Relaxed point defects in AsIO5 (Cc)

Each is one defect in a periodic cell, named by the atoms that it adds and removes. Nearby atoms may have rearranged, and its site needn't be the most stable one. Unless it was free, the lattice is the bulk crystal's, which may come from another functional.

Be in place of one As atom (As9BeI10O50, charge +2, atomic moments summing to 0.8 μB), loosely relaxed in r2SCAN:
70
Lattice="-3.4945 7.2959 7.3429 7.4633 3.648 -7.3335 -4.443 7.2959 -7.3616" pbc="T T T"
O 2.615 9.165 -11.787
As 1.303 10.084 -11.15
O 0.055 9.056 -10.867
O 1.564 13.479 -10.531
O 1.907 10.844 -9.73
I -1.664 8.956 -9.176
I 2.311 12.731 -9.135
O 2.817 7.429 -8.807
O -0.77 10.748 -8.725
O 0.514 12.977 -7.981
O -2.785 9.166 -7.749
As 3.257 8.365 -7.455
O 6.61 5.007 -7.4
As -0.603 11.833 -7.434
O -2.05 12.652 -7.071
O -0.074 16.188 -7.059
O 1.895 9.288 -7.004
O 3.721 4.957 -6.896
O -1.401 5.827 -6.523
O -0.703 8.548 -6.361
Be -2.423 8.78 -6.27
O 3.901 7.588 -6.09
O 0.001 11.13 -5.962
O -3.258 7.541 -5.651
I -3.192 5.716 -5.607
I -3.563 12.503 -5.623
I 4.52 5.651 -5.509
I 0.562 9.296 -5.349
O -2.749 10.064 -5.213
O 1.288 14.537 -5.202
O 5.306 3.916 -5.036
O 1.199 7.29 -4.921
O 3.087 5.375 -4.215
O -4.957 12.613 -4.136
As 1.678 13.591 -3.846
As 1.721 6.314 -3.66
O -0.67 9.144 -3.725
As -2.281 9.74 -3.603
O 4.317 8.661 -3.37
O -2.142 13.694 -3.37
O -1.976 6.199 -3.289
O 0.432 12.584 -3.329
O 1.763 2.403 -3.035
O 0.655 5.207 -3.033
O 1.89 9.848 -3.014
O -3.315 8.679 -2.793
O -2.265 11.121 -2.637
O -1.773 3.543 -2.468
O 2.406 7.15 -2.271
I -1.308 12.884 -2.072
I -1.291 5.406 -1.888
I 2.916 8.963 -1.906
O -0.569 7.29 -1.281
O -4.81 11.09 -1.121
O 2.825 11.84 -1.148
O -2.981 5.749 -0.755
O -2.858 13.076 -0.747
O 1.493 8.934 -0.413
As 0.087 8.102 0.047
As -3.914 11.956 0.016
O -3.684 8.479 0.449
O -0.239 4.512 0.585
O -0.964 9.214 0.732
O -3.072 11.103 1.228
O 0.593 7.068 1.378
I -2.818 9.097 1.834
O -2.409 7.106 2.301
O -4.5 8.914 3.033
As -1.913 6.191 3.659
O -1.747 7.019 5.117

Hg in place of one As atom (As9HgI10O50, charge -1), loosely relaxed in r2SCAN:
70
Lattice="-3.4945 7.2959 7.3429 7.4633 3.648 -7.3335 -4.443 7.2959 -7.3616" pbc="T T T"
I 4.015 9.253 -12.945
O 2.45 8.948 -11.642
As 1.287 9.964 -10.914
O 0.169 8.863 -10.321
O 1.355 13.412 -10.349
O 2.031 10.808 -9.626
I -1.759 9.2 -9.147
O 3.048 7.293 -8.676
O -0.949 11.16 -8.719
O -3.149 9.279 -8.005
O 0.911 12.954 -7.735
Hg 6.714 4.771 -7.421
As 3.459 8.271 -7.33
As -0.434 11.992 -7.328
O -0.471 8.483 -6.961
O 2.163 9.289 -6.971
O 4.331 4.941 -6.908
O -0.36 15.803 -6.937
O -1.628 13.091 -6.826
O 0.024 11.057 -5.983
O -3.774 7.35 -5.853
O 3.814 7.445 -5.88
I 0.504 9.03 -5.609
I -3.277 12.909 -5.564
I 4.604 5.622 -5.243
O 0.787 7.093 -5.134
O -2.753 10.969 -5.019
O 2.507 5.023 -4.902
O 1.077 14.344 -4.86
O 5.082 3.666 -4.784
O -1.087 8.887 -4.318
O -4.865 12.662 -4.236
As 1.591 6.105 -3.961
As -2.242 9.99 -3.729
As 1.785 13.514 -3.609
O 1.89 9.509 -3.416
O 1.962 2.544 -3.257
O 0.348 5.137 -3.28
O -3.496 8.997 -3.189
O -1.851 13.347 -3.173
O -2.206 6.085 -3.102
O 4.608 8.884 -3.148
O 0.734 12.382 -2.857
O 2.495 6.851 -2.775
O -1.562 3.457 -2.263
O -1.57 10.748 -2.35
O -5.542 14.503 -2.294
I 2.868 9.065 -2.022
I -1.126 5.427 -1.89
I -5.042 9.124 -1.786
I -1.02 12.669 -1.794
O 3.409 10.81 -1.701
O -0.55 7.432 -1.391
O -4.543 11.096 -1.348
O 1.235 9.417 -0.705
O -2.721 12.977 -0.577
O -2.665 5.558 -0.441
As 0.023 8.387 -0.101
As -3.993 12.006 -0.01
O 0.233 4.906 0.5
O -3.747 8.432 0.543
O -1.176 9.429 0.492
O -5.188 13.07 0.532
O 0.649 7.54 1.255
O -3.48 11.084 1.33
O -1.101 2.362 1.543
I -2.839 9.177 1.838
O -2.242 7.268 2.382
O -4.385 8.893 3.165
As -1.674 6.355 3.704

Hg in place of one As atom (As9HgI10O50, charge +1), loosely relaxed in r2SCAN:
70
Lattice="-3.4945 7.2959 7.3429 7.4633 3.648 -7.3335 -4.443 7.2959 -7.3616" pbc="T T T"
O 2.501 8.952 -11.43
As 1.336 10.049 -10.915
O -0.014 8.999 -10.445
O 1.363 13.462 -10.399
O 1.856 10.844 -9.516
I -1.5 9.124 -9.222
O 3.004 7.348 -8.674
O -0.926 11.062 -8.719
O 0.905 12.979 -7.795
Hg 6.337 4.71 -7.582
As 3.446 8.277 -7.307
As -0.38 11.945 -7.348
O -3.351 8.08 -7.211
O -0.426 8.509 -6.952
O 4.111 4.914 -6.893
O 2.189 9.331 -6.931
O -1.564 13.067 -6.879
O -0.331 16.218 -6.734
O 6.236 5.977 -5.991
O -3.142 7.98 -5.958
O 0.116 11.068 -5.996
O 3.718 7.415 -5.836
I 0.551 9.024 -5.582
I -3.229 12.838 -5.644
I -3.243 5.544 -5.375
I 4.508 5.654 -5.273
O 0.805 7.088 -5.138
O -2.675 10.927 -5.119
O 1.096 14.543 -4.955
O 5.225 3.653 -4.867
O 2.475 4.987 -4.779
O -4.885 12.566 -4.388
O -1.046 8.881 -4.273
As 1.537 6.103 -3.906
As -2.244 9.978 -3.769
As 1.765 13.567 -3.672
O 1.962 9.42 -3.522
O 0.202 5.194 -3.315
O -3.526 9 -3.275
O -2.035 13.464 -3.166
O 4.677 8.904 -3.113
O 0.558 12.501 -3.128
O -2.311 6.088 -2.961
O 1.725 2.507 -2.919
O 2.391 6.833 -2.671
O -1.67 10.82 -2.393
O -5.357 14.483 -2.427
O -1.629 3.431 -2.291
I 2.892 9.049 -2.079
I -1.116 12.748 -1.867
I -1.142 5.454 -1.817
I -5.057 9.198 -1.806
O 3.284 10.873 -1.848
O -0.632 7.426 -1.378
O -4.637 11.171 -1.307
O 1.218 9.392 -0.808
O -2.742 13.029 -0.554
O -2.602 5.482 -0.301
As 0.044 8.37 -0.118
As -3.959 12.005 0.019
O 0.341 4.826 0.379
O -3.653 8.437 0.45
O -1.112 9.434 0.54
O -5.144 13.022 0.716
O 0.703 7.494 1.189
O -3.398 11.063 1.31
I -2.783 9.163 1.778
O -2.232 7.253 2.346
O -4.501 8.949 2.978
As -1.607 6.316 3.62

Hg in place of one As atom (As9HgI10O50, charge +3), loosely relaxed in r2SCAN:
70
Lattice="-3.4945 7.2959 7.3429 7.4633 3.648 -7.3335 -4.443 7.2959 -7.3616" pbc="T T T"
I 4.077 9.097 -12.805
O 1.085 10.935 -12.313
O 2.486 8.744 -11.526
As 1.402 9.947 -10.989
O -0.076 9.045 -10.654
O 1.303 13.247 -10.254
O 1.973 10.629 -9.549
I -1.358 8.919 -9.2
O 2.672 7.506 -8.508
O -0.777 10.842 -8.471
Hg 6.19 4.893 -7.936
O 1.18 12.622 -7.554
O -3.268 8.469 -7.292
As 3.354 8.266 -7.152
As -0.203 11.718 -7.147
O 3.986 4.83 -6.857
O -0.411 16.081 -6.868
O -0.422 8.586 -6.732
O -1.294 12.901 -6.635
O 2.152 9.357 -6.499
O 6.187 6.044 -6.197
O -3.097 8.148 -6.106
O 3.707 7.35 -5.757
I -3.169 12.829 -5.71
O 0.301 10.93 -5.634
I 0.596 9.03 -5.369
I 4.602 5.57 -5.343
O -2.531 10.931 -5.121
O 0.922 7.191 -5.049
O 1.109 14.6 -5.032
O 2.474 4.987 -4.522
O -4.901 12.512 -4.504
O -0.815 9.004 -4.044
O 1.79 9.625 -3.891
As 1.499 6.091 -3.767
As -2.205 10.044 -3.712
As 1.728 13.602 -3.692
O 4.539 8.944 -3.352
O -3.453 8.988 -3.36
O 0.083 5.283 -3.254
O 0.489 12.588 -3.167
O -2.125 13.549 -3.169
O -2.463 6.118 -2.978
O 1.756 2.398 -2.66
O 2.163 7.048 -2.555
O -5.366 14.344 -2.458
O -1.745 3.497 -2.293
I 2.769 9.134 -2.282
O -1.741 10.895 -2.311
O 3.14 10.932 -2.16
I -1.309 5.53 -1.8
I -4.989 9.013 -1.765
I -1.246 12.848 -1.836
O -0.837 7.489 -1.366
O -4.669 11.003 -1.273
O 1.1 9.439 -1.103
O -2.889 13.042 -0.644
O -2.81 5.582 -0.243
As 0.052 8.391 -0.206
As -4.021 11.935 -0.005
O 0.503 4.792 0.273
O -3.527 8.514 0.433
O -0.969 9.485 0.613
O -5.198 12.943 0.7
O 0.932 7.497 0.938
O -3.264 11.127 1.281
I -2.683 9.247 1.772
O -2.068 7.34 2.273
O -4.504 9.064 2.934
As -1.605 6.281 3.509

Hg in place of one As atom (As9HgI10O50, atomic moments summing to 0.8 μB), loosely relaxed in r2SCAN:
70
Lattice="-3.4945 7.2959 7.3429 7.4633 3.648 -7.3335 -4.443 7.2959 -7.3616" pbc="T T T"
O 2.523 8.974 -11.47
As 1.304 10.05 -11.011
O -0.073 9.064 -10.575
O 1.347 13.456 -10.397
O 1.807 10.837 -9.585
I -1.465 9.017 -9.14
O 2.962 7.371 -8.669
O -0.996 10.992 -8.606
Hg 6.313 4.83 -7.849
O 0.905 12.905 -7.799
O -3.141 8 -7.345
As 3.397 8.304 -7.294
As -0.38 11.904 -7.292
O 3.908 4.894 -6.908
O -0.423 8.476 -6.867
O 2.137 9.365 -6.949
O -1.523 13.066 -6.814
O -0.311 16.208 -6.784
O 6.124 6.097 -6.227
O -3.025 7.93 -6.053
O 0.126 11.058 -5.925
O 3.627 7.439 -5.835
I -3.219 12.856 -5.639
I 0.562 9.007 -5.512
I -3.257 5.625 -5.42
I 4.507 5.652 -5.409
O 0.807 7.065 -5.053
O -2.663 10.929 -5.115
O 5.319 3.685 -4.983
O 1.11 14.55 -4.971
O 2.498 4.964 -4.573
O -4.886 12.545 -4.421
O -1.018 8.909 -4.193
As 1.54 6.098 -3.801
As -2.257 9.986 -3.753
As 1.755 13.605 -3.691
O 1.974 9.386 -3.52
O -3.548 8.99 -3.309
O 0.183 5.192 -3.24
O 4.679 8.825 -3.18
O -2.021 13.48 -3.171
O 0.59 12.514 -3.1
O -2.328 6.128 -2.949
O 1.651 2.368 -2.723
O 2.294 6.866 -2.518
O -1.737 10.835 -2.364
O -5.305 14.389 -2.42
O -1.653 3.472 -2.297
I 2.933 9.048 -2.087
O 3.435 10.837 -1.947
I -1.119 12.769 -1.854
I -1.178 5.475 -1.797
I -5.074 9.144 -1.832
O -0.657 7.455 -1.345
O -4.623 11.126 -1.291
O 1.232 9.424 -0.811
O -2.748 13.028 -0.571
O -2.66 5.515 -0.293
As 0.071 8.398 -0.116
As -3.951 11.984 0.014
O 0.376 4.858 0.363
O -3.634 8.46 0.484
O -1.086 9.445 0.574
O -5.114 13.016 0.697
O 0.748 7.514 1.183
O -3.345 11.079 1.318
I -2.764 9.187 1.811
O -2.211 7.269 2.384
O -4.469 8.991 3.008
As -1.606 6.277 3.622

Hg in place of one As atom (As9HgI10O50, charge +2, atomic moments summing to 2.6 μB), loosely relaxed in r2SCAN:
70
Lattice="-3.4945 7.2959 7.3429 7.4633 3.648 -7.3335 -4.443 7.2959 -7.3616" pbc="T T T"
I 4.115 9.077 -12.72
O 2.505 8.813 -11.486
As 1.413 10.023 -10.972
O 0.038 8.993 -10.553
O 1.231 13.316 -10.241
O 2.026 10.72 -9.558
I -1.382 9.044 -9.258
O 2.855 7.407 -8.596
O -0.731 10.938 -8.633
O 1.125 12.743 -7.585
O -3.437 8.687 -7.278
As 3.345 8.314 -7.231
As -0.252 11.803 -7.243
O 3.889 4.893 -6.809
O -0.536 8.5 -6.802
O 2.06 9.346 -6.8
O -1.414 12.963 -6.837
O -0.355 16.005 -6.779
O 6.095 6.095 -6.244
O -3.242 8.364 -6.134
O 3.601 7.435 -5.773
O 0.143 10.962 -5.8
I -3.158 12.851 -5.702
I 0.495 8.972 -5.464
I 4.578 5.717 -5.323
O 0.726 7.026 -5.087
O -2.588 10.959 -5.14
O 5.451 3.678 -4.925
O 1.071 14.577 -4.913
O 2.492 4.969 -4.571
O -4.81 12.527 -4.44
O -1.02 8.947 -4.121
As 1.486 6.069 -3.839
As -2.282 10.051 -3.734
O 2.122 9.619 -3.631
As 1.785 13.568 -3.618
O -3.617 9.08 -3.402
O 0.184 5.166 -3.17
O 4.755 8.834 -3.196
O -2.033 13.52 -3.197
O 0.589 12.516 -3.055
O -2.354 6.074 -2.994
O 1.819 2.477 -2.882
O 2.21 7.01 -2.648
O -5.288 14.42 -2.466
O -1.81 10.875 -2.322
O -1.671 3.467 -2.238
I 3.011 9.005 -2.181
I -1.222 5.477 -1.784
I -5.021 9.106 -1.78
O 3.497 10.781 -1.828
I -1.227 12.82 -1.821
O -0.718 7.455 -1.386
O -4.694 11.105 -1.29
O 1.23 9.384 -0.958
Hg 2.229 11.845 -0.597
O -2.878 13.09 -0.649
O -2.767 5.572 -0.288
As 0.093 8.372 -0.186
As -3.996 11.967 0.002
O 0.434 4.843 0.31
O -3.562 8.438 0.439
O -1.02 9.452 0.55
O -5.152 12.923 0.793
O 0.82 7.509 1.085
O -3.215 11.082 1.219
I -2.674 9.191 1.736
O -2.141 7.25 2.312
O -4.482 9.043 2.951
As -1.527 6.285 3.558

Cr in place of one As atom (As9CrI10O50, charge +1), loosely relaxed in r2SCAN:
70
Lattice="-3.4945 7.2959 7.3429 7.4633 3.648 -7.3335 -4.443 7.2959 -7.3616" pbc="T T T"
O 2.483 8.892 -11.635
As 1.313 9.968 -11.042
O 0.085 8.903 -10.507
O 1.4 13.419 -10.489
O 1.939 10.788 -9.692
I -1.504 9.115 -9.282
O -0.924 11.036 -8.75
O 2.905 7.415 -8.701
O -3.185 9.336 -7.908
O 0.797 12.982 -7.868
As 3.436 8.32 -7.36
As -0.464 11.958 -7.386
O -0.366 8.479 -6.858
O 2.223 9.382 -6.852
O -1.719 12.98 -6.903
O -0.286 15.804 -6.872
O 3.704 4.819 -6.847
O 6.277 5.752 -6.779
O -3.904 7.504 -6.069
O 3.963 7.451 -5.98
O 0.062 11.092 -6.006
I 0.575 9.164 -5.556
I -3.355 12.766 -5.575
I 4.526 5.533 -5.482
I 0.65 16.381 -5.515
O 5.156 3.604 -4.971
O 1.103 7.182 -5.031
O -2.81 10.838 -5.049
O 1.153 14.499 -5.012
O 2.942 5.264 -4.26
O -4.96 12.535 -4.281
O -1.001 8.927 -4.246
As 1.688 6.294 -3.716
As -2.243 9.952 -3.705
As 1.736 13.573 -3.675
O 1.936 2.513 -3.169
O -2.096 6.11 -3.168
O -3.467 8.905 -3.184
O 1.942 9.832 -3.184
O 0.506 12.534 -3.168
O -2.079 13.445 -3.184
O 0.534 5.239 -3.099
O 4.523 8.891 -3.108
O 2.343 7.174 -2.384
O -1.673 10.818 -2.352
O -5.571 14.474 -2.399
O -1.662 3.497 -2.335
I -5.08 9.123 -1.864
I 2.834 9.056 -1.9
I -1.148 12.766 -1.874
I -1.168 5.459 -1.836
O -0.63 7.402 -1.361
O -4.559 11.074 -1.352
O 3.448 11.071 -1.164
O 1.232 9.278 -0.622
O -2.746 13 -0.574
O -2.749 5.671 -0.536
Cr 0.019 1.115 0.023
As -0.025 8.296 -0.037
As -3.96 11.953 -0.018
O 0.151 4.781 0.482
O -3.793 8.452 0.485
O -1.207 9.374 0.52
O -5.159 12.984 0.594
O 0.549 7.416 1.304
O -3.352 11.074 1.313
I -2.856 9.13 1.792
O -2.333 7.175 2.315
O -4.492 8.924 3.084
As -1.735 6.285 3.638

Cr in place of one As atom (As9CrI10O50, charge -1, atomic moments summing to 1.8 μB), loosely relaxed in r2SCAN:
70
Lattice="-3.4945 7.2959 7.3429 7.4633 3.648 -7.3335 -4.443 7.2959 -7.3616" pbc="T T T"
O 2.523 8.939 -11.618
As 1.266 9.939 -11.064
O 0.067 8.897 -10.53
O 1.425 13.442 -10.498
O 1.856 10.817 -9.714
I -1.636 9.127 -9.169
I 2.366 12.749 -9.2
O 2.915 7.403 -8.691
O -1.056 11.081 -8.666
O -3.151 9.297 -7.96
O 0.778 12.975 -7.894
As 3.474 8.315 -7.357
As -0.466 11.962 -7.334
O 3.661 4.825 -6.866
O -0.287 15.751 -6.877
O -0.338 8.454 -6.828
O 2.242 9.35 -6.827
O -1.661 13.031 -6.782
O 6.204 5.686 -6.703
O -3.821 7.365 -5.987
O 4.045 7.453 -6.008
O 0.108 11.081 -5.995
I 4.609 5.488 -5.55
I -3.354 5.552 -5.581
I 0.617 9.096 -5.513
I -3.333 12.809 -5.547
O 5.169 3.563 -5.036
O 1.123 7.164 -5.024
O -2.78 10.859 -5.005
O 1.196 14.409 -5.008
O 2.888 5.188 -4.296
O -4.956 12.582 -4.27
O -1 8.894 -4.229
As 1.703 6.228 -3.698
As -2.223 9.938 -3.684
As 1.762 13.564 -3.676
O 1.92 2.508 -3.157
O 0.431 5.201 -3.206
O -2.106 6.154 -3.158
O -3.45 8.9 -3.155
O 1.912 9.74 -3.185
O -1.986 13.413 -3.204
O 4.513 8.9 -3.134
O 0.598 12.488 -3.063
O 2.264 7.083 -2.36
O -1.665 3.523 -2.324
O -1.63 10.79 -2.331
O -5.602 14.46 -2.344
I -1.14 5.456 -1.882
I -1.09 12.749 -1.857
I 2.858 9.128 -1.841
O -0.594 7.428 -1.355
O -4.537 11.048 -1.356
O 3.406 10.915 -1.317
O -2.758 5.694 -0.57
O 1.221 9.368 -0.565
O -2.733 12.991 -0.619
Cr -0.015 0.998 -0.001
As -0.007 8.325 -0.036
As -3.969 11.977 -0.041
O 0.201 4.806 0.5
O -1.219 9.36 0.536
O -5.168 13.047 0.474
O -3.82 8.481 0.551
O 0.592 7.442 1.303
O -3.375 11.114 1.306
I -2.857 9.164 1.841
O -2.297 7.228 2.341
O -4.401 8.912 3.192
As -1.742 6.308 3.669

Cr in place of one As atom (As9CrI10O50, charge -3, atomic moments summing to 1.8 μB), loosely relaxed in r2SCAN:
70
Lattice="-3.4945 7.2959 7.3429 7.4633 3.648 -7.3335 -4.443 7.2959 -7.3616" pbc="T T T"
O 2.579 8.982 -11.727
As 1.334 9.947 -11.092
O 0.197 8.788 -10.654
O 1.397 13.443 -10.441
O 1.996 10.769 -9.753
I -1.497 8.98 -9.346
I 2.245 12.73 -9.088
O -0.721 10.625 -8.94
O 2.931 7.422 -8.714
O 0.655 12.82 -7.964
As -0.826 11.922 -7.479
As 3.466 8.373 -7.399
O -0.341 8.385 -6.86
O 2.225 9.413 -6.927
O -0.131 15.857 -6.945
O 3.735 4.851 -6.823
O 6.258 5.758 -6.731
O -3.762 7.451 -6.065
O 0.035 10.987 -6.135
O 3.986 7.489 -6.042
O -1.551 13.411 -5.928
I -3.259 5.666 -5.608
I 0.547 9.216 -5.597
I 4.685 5.582 -5.544
I -3.246 12.977 -5.437
O 5.22 3.645 -5.002
O -2.755 10.947 -4.959
O 1.313 14.526 -5.018
O 1.106 7.132 -4.908
O -1.025 8.953 -4.297
O 3.026 5.256 -4.194
As -2.243 9.975 -3.672
As 1.746 13.632 -3.678
As 1.771 6.252 -3.644
O 2.001 2.266 -3.355
O -1.926 6.107 -3.176
O 4.228 8.798 -3.221
O 0.495 12.594 -3.181
O -3.426 8.947 -3.092
O 1.719 9.767 -3.072
O 0.612 5.133 -3.009
O -2.125 13.4 -3.041
O -5.587 14.15 -2.666
O -1.657 3.497 -2.284
O 2.296 7.095 -2.259
O -1.542 10.805 -2.333
I -1.03 5.442 -1.83
I 2.796 9.137 -1.84
I -1.079 12.729 -1.815
O -0.511 7.382 -1.36
O 3.387 10.97 -1.357
O -4.563 11.045 -1.226
O 1.372 2.048 -0.749
O -2.743 5.73 -0.602
O -2.611 12.875 -0.462
O 1.187 9.344 -0.415
Cr 0.054 1.094 -0.115
As -0.099 8.341 0.005
As -3.924 11.938 0.078
O 0.665 5.026 0.357
O -1.452 9.298 0.353
O -5.045 13.121 0.536
O -4.059 8.524 0.579
O 0.265 7.528 1.449
O -3.389 11.082 1.439
I -2.968 9.021 1.858
O -2.697 7.09 2.267
O -1.006 4.976 2.594
O -4.464 8.895 3.246
As -1.925 6.055 3.451

Cr in place of one As atom (As9CrI10O50, charge -2, atomic moments summing to 0.9 μB), loosely relaxed in r2SCAN:
70
Lattice="-3.4945 7.2959 7.3429 7.4633 3.648 -7.3335 -4.443 7.2959 -7.3616" pbc="T T T"
O 2.566 8.97 -11.745
As 1.354 9.957 -11.091
O 0.205 8.763 -10.689
O 1.383 13.428 -10.446
O 2.009 10.745 -9.741
I -1.383 8.953 -9.407
I 2.24 12.742 -9.083
O -0.667 10.597 -8.967
O 2.925 7.424 -8.71
O -3.088 9.285 -8.017
O 0.657 12.849 -7.949
As -0.83 11.95 -7.489
As 3.45 8.366 -7.39
O -0.354 8.405 -6.861
O 2.223 9.419 -6.923
O -0.131 15.846 -6.943
O 3.698 4.844 -6.793
O 6.271 5.722 -6.807
O -3.796 7.491 -6.076
O 0.027 11.015 -6.138
O 3.961 7.476 -6.023
O -1.54 13.36 -5.967
I -3.247 5.626 -5.603
I 0.528 9.254 -5.607
I 4.6 5.582 -5.49
I -3.248 12.943 -5.455
O 5.187 3.652 -4.973
O -2.769 10.931 -4.971
O 1.293 14.562 -5.027
O 1.123 7.149 -4.915
O -1.026 8.962 -4.295
O 3.043 5.288 -4.174
As -2.254 9.972 -3.672
As 1.731 13.643 -3.684
As 1.75 6.284 -3.636
O 2 2.258 -3.318
O -1.939 6.102 -3.171
O 4.262 8.805 -3.195
O 0.467 12.612 -3.22
O -3.437 8.947 -3.086
O 1.754 9.805 -3.061
O 0.638 5.149 -2.993
O -2.146 13.408 -3.046
O -5.532 14.156 -2.695
O -1.673 3.499 -2.292
O 2.317 7.132 -2.258
O -1.554 10.813 -2.339
I -1.055 5.445 -1.812
I 2.807 9.123 -1.841
I -1.094 12.731 -1.831
O -0.519 7.374 -1.361
O 3.42 11.045 -1.297
O -4.57 11.049 -1.238
O -2.734 5.71 -0.573
O -2.618 12.879 -0.461
O 1.21 9.308 -0.428
Cr 0.067 1.122 -0.073
As -0.095 8.329 0.007
As -3.923 11.929 0.073
O 0.655 4.998 0.341
O -1.429 9.308 0.36
O -4.037 8.511 0.556
O -5.051 13.102 0.556
O 0.271 7.506 1.442
O -3.396 11.069 1.434
I -2.966 9.014 1.846
O -2.698 7.085 2.272
O -0.998 4.964 2.583
O -4.489 8.913 3.211
As -1.903 6.056 3.442

Cr in place of one As atom (As9CrI10O50, atomic moments summing to 0.9 μB), loosely relaxed in r2SCAN:
70
Lattice="-3.4945 7.2959 7.3429 7.4633 3.648 -7.3335 -4.443 7.2959 -7.3616" pbc="T T T"
O 2.517 8.938 -11.613
As 1.282 9.951 -11.048
O 0.072 8.881 -10.529
O 1.416 13.424 -10.503
O 1.849 10.802 -9.685
I -1.54 9.095 -9.22
I 2.37 12.762 -9.197
O 2.906 7.41 -8.689
O -1.026 11.049 -8.676
O -3.151 9.245 -7.909
O 0.779 12.98 -7.895
As 3.463 8.313 -7.352
As -0.459 11.955 -7.349
O -0.298 15.734 -6.859
O 3.642 4.812 -6.847
O 6.211 5.628 -6.789
O -0.338 8.474 -6.829
O 2.245 9.359 -6.819
O -1.673 13.009 -6.816
O -3.877 7.404 -6.015
O 4.035 7.439 -6.001
O 0.117 11.091 -5.994
I -3.337 12.783 -5.563
I 4.539 5.486 -5.507
I 0.612 9.129 -5.516
O 5.138 3.568 -5.001
O 1.142 7.176 -5.033
O -2.781 10.842 -5.024
O 1.183 14.446 -5.006
O 2.909 5.21 -4.279
O -4.961 12.556 -4.282
O -0.997 8.901 -4.231
As 1.694 6.261 -3.7
As -2.228 9.938 -3.689
As 1.759 13.577 -3.67
O 0.461 5.217 -3.188
O -2.11 6.149 -3.157
O -3.457 8.901 -3.16
O 1.928 9.778 -3.161
O -2.004 13.429 -3.212
O 1.93 2.497 -3.13
O 4.527 8.917 -3.101
O 0.58 12.507 -3.09
O 2.301 7.114 -2.367
O -5.554 14.459 -2.365
O -1.669 3.529 -2.321
O -1.645 10.802 -2.34
I -1.155 5.464 -1.865
I -1.109 12.757 -1.87
I 2.855 9.107 -1.838
O -0.594 7.429 -1.362
O -4.551 11.057 -1.366
O 3.421 10.978 -1.262
O -2.752 5.684 -0.55
O 1.238 9.342 -0.567
O -2.755 13.005 -0.626
Cr 0.01 1.026 0.009
As -0.007 8.315 -0.033
As -3.972 11.974 -0.046
O 0.191 4.782 0.488
O -3.809 8.477 0.534
O -1.207 9.365 0.535
O -5.185 13.025 0.493
O 0.582 7.423 1.3
O -3.371 11.112 1.298
I -2.853 9.161 1.826
I -6.833 12.796 1.775
O -2.3 7.223 2.34
O -4.418 8.934 3.167
As -1.728 6.301 3.657

Mn in place of one As atom (As9I10MnO50, charge +2), loosely relaxed in r2SCAN:
70
Lattice="-3.4945 7.2959 7.3429 7.4633 3.648 -7.3335 -4.443 7.2959 -7.3616" pbc="T T T"
O 2.536 8.883 -11.569
As 1.358 9.968 -11.01
O 0.11 8.875 -10.522
O 1.4 13.408 -10.492
O 1.922 10.774 -9.633
I -1.441 9.09 -9.337
O -0.888 11.008 -8.785
O 2.897 7.393 -8.681
O 0.78 12.993 -7.877
O -3.161 9.446 -7.818
As -0.465 11.94 -7.413
As 3.429 8.292 -7.342
O -0.365 8.472 -6.871
O -1.733 12.941 -6.928
O 3.74 4.786 -6.827
O 2.233 9.372 -6.838
O -0.29 15.932 -6.846
O -3.938 7.712 -5.998
O 0.079 11.077 -6.033
O 3.946 7.425 -5.947
I 0.571 9.174 -5.571
I -3.361 12.733 -5.579
I -3.278 5.429 -5.476
I 4.495 5.525 -5.438
O -2.811 10.813 -5.059
O 1.13 7.165 -5.034
O 1.158 14.536 -5.017
O 5.197 3.606 -4.935
O -1.003 8.917 -4.253
O -4.961 12.493 -4.284
O 2.974 5.254 -4.222
As 1.685 6.288 -3.715
As -2.252 9.93 -3.707
As 1.72 13.554 -3.677
O 1.942 2.492 -3.173
O -2.098 6.061 -3.163
O -3.476 8.887 -3.183
O 1.971 9.856 -3.184
O 0.451 12.54 -3.233
O -2.129 13.438 -3.16
O 0.57 5.227 -3.065
O 4.544 8.85 -3.066
O 2.376 7.166 -2.375
O -1.694 10.808 -2.354
O -5.545 14.467 -2.422
O -1.675 3.455 -2.331
I 2.826 9.007 -1.923
I -1.171 12.747 -1.876
I -1.181 5.429 -1.811
I -5.087 9.133 -1.85
O -0.655 7.361 -1.362
O -4.591 11.086 -1.328
O 3.582 11.174 -1.096
O 1.236 9.204 -0.65
O -2.736 5.628 -0.511
O -2.737 12.978 -0.542
As -0.038 8.255 -0.039
As -3.95 11.928 0.009
Mn 0.057 1.24 0.061
O -1.17 2.208 0.461
O 0.141 4.746 0.48
O -3.786 8.419 0.459
O -1.202 9.352 0.515
O -5.125 12.959 0.681
O 0.525 7.378 1.305
O -3.329 11.031 1.321
I -2.859 9.088 1.777
O -2.372 7.115 2.32
O -4.53 8.912 3.04
As -1.732 6.247 3.634
